Relaxed structures from a DFT study of interstitial N at the coincidence interface of RuAl(110) with Ti(0001)

They can include metastable forms and reference structures, such as a clean host or a free molecule. Learned potentials proposed many of the starting structures, and made any amorphous part.

A periodic cell (Al60NRu60Ti72), relaxed in r2SCAN with the first 38 atoms held:
193
Lattice="8.9482 4.2182 0 -2.9827 12.6547 0 -0.1492 -0.9537 22.2344" pbc="T T T"
Ti 2.856 1.254 19.24
Ti 2.778 13.701 19.25
Ti -0.05 1.439 19.283
Ti -1.22 3.969 19.327
Ti 4.975 8.47 19.323
Ti 6.72 10.925 19.283
Ti 3.974 11.203 19.319
Ti 5.659 13.474 19.33
Ti 6.041 5.853 19.366
Ti 3.259 6.085 19.406
Ti 0.498 6.358 19.377
Ti 2.273 8.807 19.404
Ti -0.477 9.043 19.405
Ti 7.348 3.346 19.546
Ti 4.458 3.516 19.536
Ti 1.592 3.727 19.467
Ti 1.17 11.446 19.471
Ti -1.696 11.624 19.53
Ru 5.856 7.551 21.419
Ru 5.816 11.782 21.43
Ru -0.094 3.385 21.458
Ru 2.894 3.369 21.535
Ru -0.136 7.584 21.454
Ru 2.866 7.565 21.456
Ru -0.166 11.747 21.544
Ru 2.815 11.728 21.479
Ru -0.139 -0.886 21.566
Ru 5.859 3.344 21.566
Al 1.38 1.241 21.705
Al 4.337 1.221 21.696
Al -1.605 5.46 21.748
Al 4.301 13.88 21.736
Al 4.407 5.44 21.793
Al 7.379 5.45 21.752
Al 1.424 5.458 21.792
Al -1.681 9.682 21.786
Al 1.304 9.677 21.804
Al 4.324 9.673 21.759
Ru 0.034 2.195 1.519
Ru 3.003 2.186 1.502
Al 1.521 4.298 1.51
Al 4.502 4.292 1.533
Al 7.475 4.293 1.541
Ru 0.022 6.404 1.539
Ru 6.008 6.411 1.546
Al -1.488 8.509 1.496
Al 1.506 8.512 1.501
Al 4.502 8.516 1.492
Al 7.489 8.519 1.488
Ru 5.986 10.62 1.532
Al -1.483 12.732 1.534
Al 1.501 12.726 1.513
Al 4.481 12.724 1.491
Ru 2.986 14.829 1.512
Ru 5.959 14.83 1.538
Ru 3.02 6.406 1.56
Ru -0.003 10.616 1.56
Ru 2.998 10.618 1.55
Ru 0.013 0.072 3.625
Al 1.516 2.183 3.642
Al 4.488 2.18 3.64
Ru 0.023 4.294 3.611
Ru 3.004 4.293 3.624
Ru 5.981 4.291 3.628
Ru 0.009 8.506 3.614
Ru 2.998 8.51 3.612
Ru 5.99 8.514 3.606
Ru 0.012 12.724 3.619
Ru 2.997 12.721 3.614
Ru 5.974 12.722 3.614
Al 4.475 14.834 3.649
Al -1.473 6.401 3.667
Al 1.509 6.403 3.668
Al 4.501 6.404 3.669
Al 7.486 6.403 3.655
Al -1.49 10.614 3.663
Al 1.503 10.614 3.667
Al 4.49 10.615 3.668
Ru 0.019 2.188 5.747
Ru 3.001 2.186 5.745
Al 1.521 4.297 5.723
Al 4.496 4.297 5.735
Al 7.466 4.295 5.73
Al -1.482 8.508 5.728
Al 1.493 8.511 5.725
Al 4.49 8.513 5.707
Al 7.487 8.518 5.709
Al -1.49 12.729 5.719
Al 1.499 12.727 5.704
Al 4.482 12.725 5.724
Ru 5.966 14.836 5.748
Ru 0.021 6.409 5.776
Ru 3 6.408 5.767
Ru 5.986 6.408 5.757
Ru 0.009 10.618 5.758
Ru 2.99 10.613 5.772
Ru 5.978 10.624 5.775
Ru 2.993 14.838 5.751
Al 1.513 2.201 7.822
Al 4.484 2.19 7.844
Ru 0.04 4.305 7.837
Al 7.485 6.407 7.845
Ru 2.992 8.508 7.835
Ru 5.992 8.514 7.811
Al -1.497 10.62 7.83
Ru -0.001 12.724 7.825
Ru 2.957 12.719 7.826
Ru -0.003 0.07 7.855
Ru 3.019 4.307 7.866
Ru 5.986 4.299 7.873
Al -1.473 6.407 7.883
Al 1.515 6.409 7.895
Al 4.497 6.407 7.87
Ru 0.002 8.518 7.88
Al 1.479 10.608 7.894
Al 4.476 10.62 7.884
Ru 5.959 12.737 7.861
Al 4.472 14.835 7.854
Al 4.531 8.491 9.81
Al 7.521 8.491 9.811
Al 1.43 12.717 9.847
Al 4.399 12.694 9.828
Al -1.493 12.845 9.794
Al 1.57 4.294 9.873
Al 4.523 4.308 9.918
Al 7.464 4.284 9.914
Al -1.535 8.438 9.896
Al 1.509 8.474 9.88
Ru 0.039 2.209 10.056
Ru 3.002 2.194 10.056
Ru 6.023 6.438 10.077
Ru -0.083 10.555 10.135
Ru 2.977 14.808 10.059
Ru 5.961 14.764 10.076
Ru 0.023 6.356 10.196
Ru 3.036 6.44 10.16
Ru 2.941 10.601 10.173
Ru 5.958 10.561 10.155
N -1.571 11.533 11.205
Ti 4.426 2.028 12.068
Ti 1.529 2.291 12.096
Ti 7.59 6.56 12.077
Ti 4.316 14.468 12.118
Ti 4.735 6.762 12.173
Ti 6.394 9.169 12.21
Ti 3.656 9.409 12.23
Ti 5.43 11.866 12.217
Ti 2.669 12.136 12.22
Ti 0.001 -0.106 12.322
Ti 0.237 4.751 12.256
Ti 1.955 7.032 12.345
Ti -0.778 7.329 12.331
Ti 0.97 9.776 12.302
Ti -0.132 12.423 12.33
Ti 6.037 4.285 12.379
Ti 3.107 4.536 12.358
Ti -1.798 9.956 12.425
Ti 2.904 1.326 14.527
Ti 0.079 1.51 14.517
Ti 2.747 13.73 14.484
Ti 7.425 3.366 14.627
Ti 4.544 3.599 14.632
Ti 1.696 3.84 14.634
Ti -1.113 4.029 14.565
Ti 6.207 5.947 14.558
Ti 3.404 6.155 14.627
Ti 5.029 8.465 14.582
Ti 2.237 8.729 14.628
Ti -0.531 8.96 14.637
Ti 6.699 10.838 14.581
Ti 3.907 11.081 14.558
Ti 1.1 11.348 14.606
Ti 5.545 13.432 14.551
Ti 0.568 6.358 14.653
Ti -1.702 11.6 14.764
Ti 4.344 1.973 16.982
Ti 1.474 2.178 16.98
Ti 7.599 6.623 16.982
Ti 4.811 6.868 17.023
Ti -0.774 7.387 17.03
Ti 6.488 9.254 17.012
Ti 3.694 9.511 17.005
Ti 5.34 11.846 16.979
Ti 2.533 12.06 17.006
Ti 4.218 14.403 16.995
Ti -0.138 -0.176 17.098
Ti 5.977 4.259 17.115
Ti 3.154 4.498 17.119
Ti 0.346 4.763 17.083
Ti 2.017 7.134 17.068
Ti 0.899 9.755 17.051
Ti -1.908 9.942 17.06
Ti -0.27 12.265 17.08

A periodic cell (Al60NRu60Ti72), relaxed in r2SCAN with the first 38 atoms held:
193
Lattice="8.9482 4.2182 0 -2.9827 12.6547 0 -0.1492 -0.9537 22.2344" pbc="T T T"
Ti 2.856 1.254 19.24
Ti 2.778 13.701 19.25
Ti -0.05 1.439 19.283
Ti -1.22 3.969 19.327
Ti 4.975 8.47 19.323
Ti 6.72 10.925 19.283
Ti 3.974 11.203 19.319
Ti 5.659 13.474 19.33
Ti 6.041 5.853 19.366
Ti 3.259 6.085 19.406
Ti 0.498 6.358 19.377
Ti 2.273 8.807 19.404
Ti -0.477 9.043 19.405
Ti 7.348 3.346 19.546
Ti 4.458 3.516 19.536
Ti 1.592 3.727 19.467
Ti 1.17 11.446 19.471
Ti -1.696 11.624 19.53
Ru 5.856 7.551 21.419
Ru 5.816 11.782 21.43
Ru -0.094 3.385 21.458
Ru 2.894 3.369 21.535
Ru -0.136 7.584 21.454
Ru 2.866 7.565 21.456
Ru -0.166 11.747 21.544
Ru 2.815 11.728 21.479
Ru -0.139 -0.886 21.566
Ru 5.859 3.344 21.566
Al 1.38 1.241 21.705
Al 4.337 1.221 21.696
Al -1.605 5.46 21.748
Al 4.301 13.88 21.736
Al 4.407 5.44 21.793
Al 7.379 5.45 21.752
Al 1.424 5.458 21.792
Al -1.681 9.682 21.786
Al 1.304 9.677 21.804
Al 4.324 9.673 21.759
Ru 0.039 2.204 1.519
Ru 3.007 2.193 1.502
Al 1.524 4.307 1.507
Al 4.506 4.301 1.531
Al 7.48 4.302 1.54
Ru 0.025 6.415 1.538
Ru 6.012 6.42 1.544
Al -1.485 8.517 1.495
Al 1.511 8.521 1.501
Al 4.507 8.525 1.49
Al 7.493 8.527 1.488
Ru 5.988 10.63 1.531
Al -1.477 12.74 1.535
Al 1.507 12.734 1.512
Al 4.482 12.733 1.492
Ru 2.991 14.838 1.512
Ru 5.963 14.839 1.539
Ru 3.023 6.415 1.558
Ru 0.001 10.626 1.562
Ru 3.001 10.628 1.552
Ru 0.021 0.088 3.622
Al 1.526 2.199 3.642
Al 4.492 2.197 3.639
Ru 0.031 4.312 3.611
Ru 3.008 4.31 3.619
Ru 5.99 4.307 3.623
Ru 0.015 8.523 3.613
Ru 3.008 8.527 3.608
Ru 5.997 8.531 3.605
Ru 0.025 12.738 3.621
Ru 3.003 12.739 3.619
Ru 5.979 12.739 3.614
Al -1.467 6.418 3.664
Al 1.515 6.42 3.665
Al 4.509 6.42 3.663
Al 7.494 6.42 3.654
Al -1.481 10.631 3.669
Al 1.508 10.63 3.675
Al 4.498 10.633 3.671
Al 4.486 14.85 3.652
Ru 0.036 2.211 5.745
Al 1.529 4.32 5.719
Al 4.499 4.321 5.72
Al 7.476 4.319 5.722
Ru 5.994 6.433 5.75
Al -1.48 8.534 5.729
Al 1.511 8.536 5.711
Al 4.506 8.542 5.706
Al 7.498 8.539 5.709
Al 1.51 12.748 5.725
Al 4.492 12.75 5.729
Al -1.47 12.751 5.709
Ru 2.999 14.863 5.744
Ru 3.013 2.208 5.75
Ru 0.028 6.432 5.769
Ru 3.012 6.433 5.76
Ru 0.014 10.636 5.777
Ru 3.001 10.646 5.778
Ru 5.995 10.65 5.775
Ru 5.985 14.86 5.758
Ru 0.025 0.099 7.834
Al 1.527 2.221 7.839
Ru 0.059 4.338 7.84
Ru 5.982 4.329 7.849
Al 7.498 6.453 7.819
Ru 0.021 8.538 7.85
Ru 3.008 8.543 7.821
Ru 6.012 8.552 7.818
Ru -0.006 12.749 7.834
Al 4.483 14.875 7.83
Al 4.5 2.216 7.855
Ru 3.028 4.336 7.855
Al -1.458 6.439 7.889
Al 1.532 6.44 7.884
Al 4.51 6.444 7.861
Al -1.49 10.639 7.9
Al 1.501 10.651 7.894
Al 4.496 10.657 7.881
Ru 2.985 12.771 7.856
Ru 5.978 12.769 7.875
Al 7.485 4.473 9.785
Al 1.536 8.526 9.848
Al 4.544 8.532 9.802
Al 7.557 8.534 9.827
Al 1.441 12.75 9.837
Al 1.587 4.337 9.88
Al 4.515 4.338 9.902
Al -1.485 8.504 9.883
Al 4.428 12.715 9.877
Al -1.513 12.759 9.865
Ru 0.061 2.244 10.049
Ru 3.016 2.211 10.05
Ru 3.052 6.482 10.127
Ru 6.032 6.486 10.068
Ru 3.016 14.835 10.085
Ru 5.905 14.81 10.136
Ru 0.052 6.426 10.183
Ru -0.029 10.639 10.197
Ru 2.981 10.618 10.155
Ru 5.992 10.602 10.169
N 7.432 3.19 11.2
Ti 4.393 1.962 12.103
Ti 1.514 2.164 12.063
Ti 7.583 6.637 12.099
Ti 4.711 6.715 12.133
Ti 6.349 9.139 12.206
Ti 3.596 9.366 12.221
Ti 2.592 12.061 12.208
Ti -0.067 -0.114 12.332
Ti 6.055 4.249 12.314
Ti 0.225 4.723 12.286
Ti 1.907 6.973 12.287
Ti -0.841 7.254 12.349
Ti 0.882 9.681 12.292
Ti -1.865 9.968 12.282
Ti 5.389 11.802 12.264
Ti -0.192 12.309 12.255
Ti 3.133 4.463 12.367
Ti 4.26 14.307 12.453
Ti 2.864 1.275 14.497
Ti 0.043 1.493 14.528
Ti 6.172 5.894 14.535
Ti 3.874 11.069 14.55
Ti 4.569 3.551 14.617
Ti 1.674 3.771 14.597
Ti -1.147 4.022 14.594
Ti 3.364 6.125 14.604
Ti 0.568 6.33 14.644
Ti 5.007 8.427 14.567
Ti 2.203 8.668 14.613
Ti -0.583 8.945 14.605
Ti 6.668 10.771 14.608
Ti 1.078 11.295 14.605
Ti -1.741 11.549 14.624
Ti 5.6 13.381 14.622
Ti 2.672 13.625 14.563
Ti 7.377 3.364 14.764
Ti 4.33 1.961 16.983
Ti 1.462 2.177 16.994
Ti 7.58 6.587 16.977
Ti 4.799 6.854 17.012
Ti -0.793 7.374 17.019
Ti 6.471 9.233 17.028
Ti 3.681 9.491 16.993
Ti 0.891 9.724 17.049
Ti -1.908 9.951 17.049
Ti 5.332 11.825 16.993
Ti 2.514 12.031 17.019
Ti 4.207 14.377 17.04
Ti -0.116 -0.193 17.104
Ti 5.958 4.254 17.113
Ti 3.139 4.482 17.113
Ti 0.337 4.748 17.077
Ti 2.008 7.119 17.063
Ti -0.284 12.248 17.053

A periodic cell (Al60Ru60Ti72), relaxed in r2SCAN with the first 38 atoms held:
192
Lattice="8.9482 4.2182 0 -2.9827 12.6547 0 -0.1492 -0.9537 22.2344" pbc="T T T"
Ti 2.856 1.254 19.24
Ti 2.778 13.701 19.25
Ti -0.05 1.439 19.283
Ti -1.22 3.969 19.327
Ti 4.975 8.47 19.323
Ti 6.72 10.925 19.283
Ti 3.974 11.203 19.319
Ti 5.659 13.474 19.33
Ti 6.041 5.853 19.366
Ti 3.259 6.085 19.406
Ti 0.498 6.358 19.377
Ti 2.273 8.807 19.404
Ti -0.477 9.043 19.405
Ti 7.348 3.346 19.546
Ti 4.458 3.516 19.536
Ti 1.592 3.727 19.467
Ti 1.17 11.446 19.471
Ti -1.696 11.624 19.53
Ru 5.856 7.551 21.419
Ru 5.816 11.782 21.43
Ru -0.094 3.385 21.458
Ru 2.894 3.369 21.535
Ru -0.136 7.584 21.454
Ru 2.866 7.565 21.456
Ru -0.166 11.747 21.544
Ru 2.815 11.728 21.479
Ru -0.139 -0.886 21.566
Ru 5.859 3.344 21.566
Al 1.38 1.241 21.705
Al 4.337 1.221 21.696
Al -1.605 5.46 21.748
Al 4.301 13.88 21.736
Al 4.407 5.44 21.793
Al 7.379 5.45 21.752
Al 1.424 5.458 21.792
Al -1.681 9.682 21.786
Al 1.304 9.677 21.804
Al 4.324 9.673 21.759
Ru 0.038 2.193 1.522
Ru 3.006 2.183 1.505
Al 1.525 4.296 1.511
Al 4.506 4.29 1.536
Al 7.479 4.291 1.544
Ru 0.026 6.402 1.54
Ru 6.012 6.408 1.548
Al -1.483 8.507 1.495
Al 1.511 8.511 1.502
Al 4.506 8.514 1.492
Al 7.494 8.517 1.49
Ru 5.989 10.618 1.533
Al -1.479 12.73 1.538
Al 1.504 12.725 1.515
Al 4.482 12.723 1.492
Ru 2.99 14.828 1.515
Ru 5.962 14.828 1.542
Ru 3.024 6.404 1.561
Ru 0 10.615 1.563
Ru 3.001 10.617 1.553
Ru 0.019 0.069 3.632
Al 1.522 2.18 3.647
Al 4.493 2.178 3.647
Ru 0.031 4.293 3.615
Ru 3.011 4.29 3.627
Ru 5.99 4.287 3.633
Ru 0.018 8.505 3.614
Ru 3.008 8.508 3.612
Ru 5.996 8.512 3.609
Ru 0.018 12.721 3.625
Ru 3.001 12.721 3.618
Ru 5.982 12.72 3.612
Al -1.465 6.398 3.667
Al 1.518 6.4 3.67
Al 4.509 6.401 3.671
Al 7.492 6.4 3.661
Al -1.483 10.613 3.674
Al 1.507 10.613 3.675
Al 4.498 10.614 3.67
Al 4.486 14.831 3.659
Al 1.528 4.293 5.725
Al 4.504 4.292 5.74
Al 7.476 4.29 5.741
Al -1.47 8.508 5.721
Al 1.514 8.51 5.718
Al 4.503 8.512 5.712
Al 7.496 8.512 5.712
Al -1.479 12.724 5.729
Al 1.503 12.724 5.717
Al 4.494 12.725 5.717
Ru 0.029 2.183 5.756
Ru 3.007 2.183 5.754
Ru 0.032 6.404 5.775
Ru 3.012 6.404 5.771
Ru 5.995 6.404 5.763
Ru 0.016 10.612 5.778
Ru 3.003 10.615 5.775
Ru 5.994 10.619 5.773
Ru 3.003 14.835 5.759
Ru 5.982 14.832 5.77
Al 1.519 2.179 7.843
Al 4.49 2.181 7.849
Ru 0.052 4.296 7.841
Ru 3.009 8.508 7.838
Ru 6.011 8.509 7.822
Ru 0.001 12.716 7.843
Ru 2.986 12.721 7.826
Ru 5.984 12.722 7.842
Ru 0.012 0.06 7.87
Ru 3.025 4.298 7.869
Ru 5.992 4.289 7.883
Al -1.454 6.399 7.89
Al 1.532 6.403 7.897
Al 4.509 6.401 7.877
Al 7.493 6.396 7.852
Ru 0.024 8.507 7.855
Al -1.481 10.608 7.895
Al 1.505 10.611 7.897
Al 4.499 10.614 7.885
Al 4.487 14.83 7.872
Al 4.557 8.498 9.819
Al 7.545 8.491 9.828
Al 1.457 12.733 9.832
Al 4.436 12.717 9.825
Al 1.568 4.292 9.879
Al 4.514 4.3 9.923
Al 7.472 4.279 9.922
Al -1.488 8.492 9.866
Al 1.533 8.5 9.871
Al -1.512 12.72 9.877
Ru 0.044 2.189 10.057
Ru 2.992 2.176 10.056
Ru 6.033 6.431 10.085
Ru 2.97 14.808 10.081
Ru 0.043 6.382 10.191
Ru 3.049 6.445 10.156
Ru 0.004 10.616 10.206
Ru 2.996 10.613 10.17
Ru 5.995 10.589 10.163
Ru 5.955 14.783 10.151
Ti 4.405 2.029 12.084
Ti 1.514 2.195 12.075
Ti 7.578 6.571 12.093
Ti 4.297 14.482 12.136
Ti 4.717 6.758 12.168
Ti 6.376 9.163 12.211
Ti 3.636 9.409 12.225
Ti 5.405 11.861 12.233
Ti 2.641 12.125 12.215
Ti -0.036 -0.113 12.349
Ti 0.229 4.731 12.277
Ti 1.924 7.011 12.322
Ti -0.815 7.297 12.325
Ti 0.936 9.754 12.313
Ti -1.829 10.025 12.277
Ti -0.149 12.35 12.264
Ti 6.004 4.292 12.383
Ti 3.099 4.506 12.364
Ti 2.893 1.297 14.509
Ti 0.056 1.52 14.529
Ti 5.556 13.456 14.534
Ti 2.747 13.715 14.501
Ti 7.397 3.37 14.638
Ti 4.533 3.591 14.644
Ti 1.683 3.811 14.617
Ti -1.139 4.034 14.579
Ti 6.184 5.945 14.563
Ti 3.375 6.147 14.619
Ti 0.556 6.357 14.644
Ti 5.009 8.464 14.584
Ti 2.218 8.703 14.626
Ti -0.581 8.96 14.595
Ti 6.68 10.823 14.589
Ti 3.885 11.081 14.554
Ti 1.096 11.354 14.61
Ti -1.693 11.59 14.633
Ti 4.336 1.959 16.976
Ti 1.472 2.181 16.986
Ti 7.589 6.615 16.988
Ti 4.802 6.863 17.02
Ti -0.784 7.389 17.021
Ti 6.476 9.252 17.017
Ti 3.682 9.508 17.002
Ti 0.888 9.742 17.041
Ti -1.915 9.952 17.037
Ti 5.334 11.85 16.975
Ti 2.52 12.056 17.012
Ti 4.207 14.395 17
Ti -0.13 -0.189 17.096
Ti 5.978 4.255 17.115
Ti 3.147 4.494 17.119
Ti 0.34 4.759 17.078
Ti 2.011 7.13 17.068
Ti -0.291 12.258 17.064

A slab (Al60NRu60Ti72, net moment 19.7 μB), relaxed in r2SCAN with the first 38 atoms held:
193
Lattice="8.9482 4.2182 0 -2.9827 12.6547 0 0 0 32.91" pbc="T T F"
Ti -0.05 1.439 13.501
Ti 7.728 8.187 13.545
Ti 4.975 8.47 13.54
Ti 6.72 10.925 13.5
Ti 3.974 11.203 13.536
Ti 5.659 13.474 13.548
Ti 2.778 13.701 13.467
Ti -0.127 13.909 13.457
Ti 6.041 5.853 13.583
Ti 3.259 6.085 13.623
Ti 0.498 6.358 13.594
Ti 2.273 8.807 13.621
Ti -0.477 9.043 13.622
Ti 1.592 3.727 13.684
Ti 1.17 11.446 13.688
Ti -1.696 11.624 13.747
Ti 4.458 3.516 13.753
Ti 4.365 16.001 13.763
Ru 5.856 7.551 15.637
Ru 5.816 11.782 15.647
Ru -0.094 3.385 15.675
Ru -0.136 7.584 15.672
Ru 2.866 7.565 15.673
Ru 2.815 11.728 15.696
Ru 5.859 3.344 15.783
Ru 2.894 3.369 15.753
Ru -0.166 11.747 15.761
Ru 5.826 15.987 15.783
Al 1.38 1.241 15.922
Al 1.354 13.876 15.913
Al 4.407 5.44 16.011
Al 7.379 5.45 15.969
Al 1.424 5.458 16.01
Al -1.681 9.682 16.003
Al 1.304 9.677 16.021
Al 4.324 9.673 15.977
Al 7.343 9.678 15.965
Al 4.301 13.88 15.953
N 4.004 12.76 5.363
Ti 5.349 11.806 6.289
Ti 2.525 12.062 6.318
Ti 4.18 14.384 6.316
Ti 1.499 2.217 6.526
Ti 7.644 6.654 6.52
Ti 4.838 6.869 6.541
Ti 2.014 7.116 6.55
Ti 6.485 9.205 6.549
Ti 5.98 4.295 6.581
Ti 3.175 4.552 6.562
Ti 0.361 4.782 6.55
Ti -0.776 7.386 6.551
Ti 3.681 9.401 6.588
Ti 0.905 9.687 6.555
Ti -1.881 9.967 6.577
Ti -0.308 12.309 6.565
Ti 1.31 14.673 6.594
Ti 5.845 16.709 6.589
Ti 6.686 10.857 8.724
Ti 3.892 11.098 8.685
Ti 1.098 11.326 8.743
Ti 5.551 13.422 8.68
Ti 2.744 13.661 8.691
Ti 0.063 1.474 8.769
Ti 1.739 3.81 8.803
Ti 6.213 5.919 8.778
Ti 3.382 6.165 8.792
Ti 0.565 6.381 8.792
Ti 7.875 8.258 8.787
Ti 5.061 8.481 8.818
Ti 2.224 8.72 8.834
Ti -0.562 8.982 8.815
Ti -1.735 11.548 8.848
Ti -0.114 13.9 8.794
Ti 4.372 15.967 8.785
Ti 4.539 3.611 8.854
Ti 1.461 2.197 11.228
Ti 7.575 6.631 11.232
Ti 4.792 6.864 11.246
Ti -0.786 7.39 11.23
Ti 6.486 9.27 11.246
Ti 3.681 9.521 11.237
Ti 5.323 11.848 11.151
Ti 2.507 12.055 11.193
Ti 4.209 14.387 11.188
Ti 1.361 14.632 11.228
Ti 5.983 4.259 11.328
Ti 3.152 4.506 11.327
Ti 0.35 4.774 11.295
Ti 2.004 7.142 11.272
Ti 0.884 9.752 11.272
Ti -1.928 9.939 11.263
Ti -0.299 12.245 11.281
Ti 5.826 16.686 11.307
Al 7.341 7.564 17.947
Ru -0.113 1.24 17.972
Al 1.373 3.344 17.967
Al 4.355 3.338 17.99
Ru -0.125 5.449 17.989
Ru 2.873 5.451 18.011
Ru 5.862 5.455 17.998
Al -1.633 7.555 17.954
Al 1.362 7.559 17.96
Al 4.356 7.562 17.951
Ru -0.149 9.664 18.013
Ru 2.851 9.666 18
Ru 5.839 9.667 17.98
Al -1.627 11.777 17.993
Al 1.355 11.773 17.971
Al 4.332 11.771 17.951
Ru -0.127 13.885 17.956
Ru 2.84 13.875 17.966
Ru 5.813 13.877 17.991
Al 4.347 15.993 17.998
Al 1.37 1.231 20.094
Ru -0.124 3.341 20.08
Ru 2.856 3.34 20.089
Ru 5.838 3.338 20.093
Al 1.364 5.451 20.11
Al 4.358 5.451 20.115
Al 7.341 5.451 20.106
Ru -0.133 7.556 20.078
Ru 2.858 7.558 20.077
Ru 5.844 7.56 20.074
Al -1.633 9.664 20.114
Al 1.36 9.663 20.114
Al 4.348 9.665 20.108
Al 7.329 9.668 20.105
Ru -0.129 11.775 20.09
Ru 2.851 11.774 20.084
Ru 5.83 11.773 20.078
Al 1.359 13.884 20.092
Al 4.334 13.883 20.103
Ru 5.837 15.994 20.093
Ru -0.125 1.233 22.212
Al 1.362 3.341 22.193
Al 4.346 3.341 22.197
Ru -0.128 5.451 22.215
Ru 2.856 5.452 22.216
Ru 5.841 5.452 22.215
Al -1.623 7.559 22.189
Al 1.363 7.559 22.187
Al 4.35 7.559 22.188
Al 7.33 7.559 22.19
Ru -0.131 9.666 22.217
Ru 2.855 9.667 22.216
Ru 5.838 9.668 22.215
Al -1.62 11.776 22.197
Al 1.363 11.776 22.195
Al 4.345 11.776 22.192
Ru -0.128 13.886 22.21
Ru 2.851 13.885 22.212
Ru 5.832 13.885 22.215
Al 4.346 15.995 22.199
Al 1.364 1.233 24.311
Ru -0.127 3.343 24.297
Ru 2.855 3.342 24.297
Ru 5.837 3.342 24.299
Al 1.364 5.452 24.315
Al 4.348 5.452 24.314
Al 7.331 5.451 24.313
Ru -0.129 7.559 24.293
Ru 2.855 7.56 24.293
Ru 5.839 7.56 24.295
Al -1.622 9.668 24.314
Al 1.362 9.667 24.315
Al 4.346 9.668 24.315
Al 7.329 9.669 24.315
Ru -0.129 11.777 24.298
Ru 2.853 11.776 24.297
Ru 5.836 11.776 24.296
Al 1.362 13.887 24.311
Al 4.343 13.886 24.313
Ru 5.837 15.996 24.299
Ru -0.127 1.233 26.408
Al 1.364 3.342 26.384
Al 4.346 3.342 26.385
Ru -0.128 5.451 26.409
Ru 2.856 5.451 26.409
Ru 5.839 5.451 26.409
Al -1.62 7.56 26.381
Al 1.363 7.56 26.379
Al 4.347 7.56 26.38
Al 7.329 7.56 26.382
Ru -0.13 9.667 26.409
Ru 2.854 9.667 26.409
Ru 5.837 9.668 26.41
Al -1.62 11.777 26.386
Al 1.362 11.776 26.384
Al 4.345 11.777 26.383
Ru -0.128 13.887 26.406
Ru 2.852 13.886 26.407
Ru 5.835 13.886 26.409
Al 4.346 15.996 26.386
